Relaxed structures: P63/mmc Ru(10-10) on Pm-3m NbO(100)

3 cells of Ru(10-10) on 2 of NbO(100), with [0001] along [010]; the film is strained by +3.9% and −1.4% in the plane and −0.7% along its normal. The learned potential PET-MAD placed the film on the substrate, for up to three pairs of terminations. DFT then relaxed up to 6 Å on each side of the interface, with the rest of the substrate held and the rest of the film rigid, and the same atoms of each slab alone.

The interface (Nb18O18Ru30), relaxed in r2SCAN+rVV10:
66
Lattice="4.2084 0 0 0 8.4168 0 0 0 35.84" pbc="T T F"
O 2.096 0.006 6.661
O 4.202 2.11 6.662
O 2.096 4.214 6.661
O 4.202 6.318 6.662
Nb 2.103 2.116 6.791
Nb 2.103 6.325 6.791
Nb 4.204 2.11 8.683
Nb 2.101 4.202 8.684
Nb 4.204 6.319 8.683
Nb 2.101 8.41 8.684
O 4.204 0.006 8.853
O 4.204 4.214 8.853
O 2.093 0.007 10.877
Nb 2.101 2.11 10.949
O 4.203 2.107 10.878
O 2.093 4.215 10.877
Nb 2.101 6.318 10.949
O 4.203 6.315 10.878
O 4.203 0.005 12.974
Nb 4.203 2.109 12.993
Nb 2.099 4.22 12.979
O 4.203 4.212 12.974
Nb 4.203 6.317 13.007
Nb 2.099 8.413 12.979
O 2.099 0.006 15.026
Nb 2.1 2.109 15.026
O 2.099 4.212 15.026
O 4.204 2.109 15.088
Nb 2.1 6.318 15.051
O 4.204 6.317 15.076
O 4.204 4.223 16.94
O 4.204 8.412 16.941
Nb 2.1 0.049 17.169
Nb 2.1 4.17 17.169
Nb 4.205 2.109 17.421
Nb 4.204 6.317 17.608
Ru 2.103 2.11 19.178
Ru 2.103 5.014 19.392
Ru 2.103 7.623 19.392
Ru 4.207 0.74 20.054
Ru 4.207 3.481 20.054
Ru 4.207 6.319 20.174
Ru 2.103 0.723 21.596
Ru 2.103 3.497 21.596
Ru 2.103 6.318 21.743
Ru 4.207 2.11 22.304
Ru 4.207 4.867 22.389
Ru 4.207 7.77 22.389
Ru 2.103 2.11 23.914
Ru 2.103 4.894 23.937
Ru 2.103 7.744 23.937
Ru 4.207 0.708 24.677
Ru 4.207 3.513 24.677
Ru 4.207 6.319 24.677
Ru 2.103 0.706 26.265
Ru 2.103 3.512 26.265
Ru 2.103 6.318 26.265
Ru 0 2.109 27.015
Ru 0 4.915 27.015
Ru 0 7.721 27.015
Ru 2.104 2.108 28.548
Ru 2.104 4.913 28.548
Ru 2.104 7.719 28.548
Ru 4.203 0.705 29.187
Ru 4.203 3.511 29.187
Ru 4.203 6.316 29.187

The strained slab of P63/mmc Ru(10-10) alone (Ru30), relaxed in r2SCAN+rVV10:
30
Lattice="4.2084 0 0 0 8.4168 0 0 0 23.04" pbc="T T F"
Ru 2.11 2.113 6.61
Ru 2.11 4.919 6.61
Ru 2.11 7.724 6.61
Ru 0.006 0.71 7.311
Ru 0.006 3.516 7.311
Ru 0.006 6.321 7.311
Ru 2.111 0.71 8.821
Ru 2.111 3.516 8.821
Ru 2.111 6.321 8.821
Ru 0.006 2.113 9.578
Ru 0.006 4.919 9.578
Ru 0.006 7.724 9.578
Ru 2.111 2.113 11.151
Ru 2.111 4.919 11.151
Ru 2.111 7.724 11.151
Ru 0.006 0.711 11.883
Ru 0.006 3.516 11.883
Ru 0.006 6.322 11.883
Ru 2.11 0.709 13.472
Ru 2.11 3.515 13.472
Ru 2.11 6.321 13.472
Ru 0.008 2.112 14.222
Ru 0.008 4.918 14.222
Ru 0.008 7.723 14.222
Ru 2.111 2.111 15.755
Ru 2.111 4.916 15.755
Ru 2.111 7.722 15.755
Ru 0.003 0.708 16.393
Ru 0.003 3.514 16.393
Ru 0.003 6.319 16.393
